Relaxed structures: bilayer ZrNI

The layers stand free in vacuum.

One layer alone (2 I, 2 N and 2 Zr atoms), relaxed in r2SCAN+rVV10:
6
Lattice="3.7463 0 0 0 4.099 0 0 0 30.24" pbc="T T F"
I 1.873 2.05 16.706
Zr 0 2.05 19.009
N 0 0 19.633
N 1.873 2.05 20.096
Zr 1.873 0 20.721
I 0 0 23.023
